Relaxed crystal structures

Ba3Np2O7 (I4/mmm), relaxed in r2SCAN:
{"group": "I4/mmm", "cell": {"a": 4.441, "c": 22.263}, "sites": [["Ba", "2a", 0, 0, 0], ["Ba", "4e", 0, 0, 0.1871], ["Np", "4e", 0, 0, 0.4001], ["O", "2b", 0, 0, 0.5], ["O", "4e", 0, 0, 0.3002], ["O", "8g", 0, 0.5, 0.098]]}

Eu3Ti2O7 (I4/mmm), relaxed in r2SCAN:
{"group": "I4/mmm", "cell": {"a": 3.896, "c": 20.052}, "sites": [["Eu", "2a", 0, 0, 0], ["Eu", "4e", 0, 0, 0.1838], ["Ti", "4e", 0, 0, 0.4015], ["O", "2b", 0, 0, 0.5], ["O", "4e", 0, 0, 0.3025], ["O", "8g", 0, 0.5, 0.0975]]}

Eu3V2O7 (I4/mmm), relaxed in r2SCAN:
{"group": "I4/mmm", "cell": {"a": 3.809, "c": 20.162}, "sites": [["Eu", "2a", 0, 0, 0], ["Eu", "4e", 0, 0, 0.1841], ["V", "4e", 0, 0, 0.4025], ["O", "2b", 0, 0, 0.5], ["O", "4e", 0, 0, 0.3013], ["O", "8g", 0, 0.5, 0.0978]]}
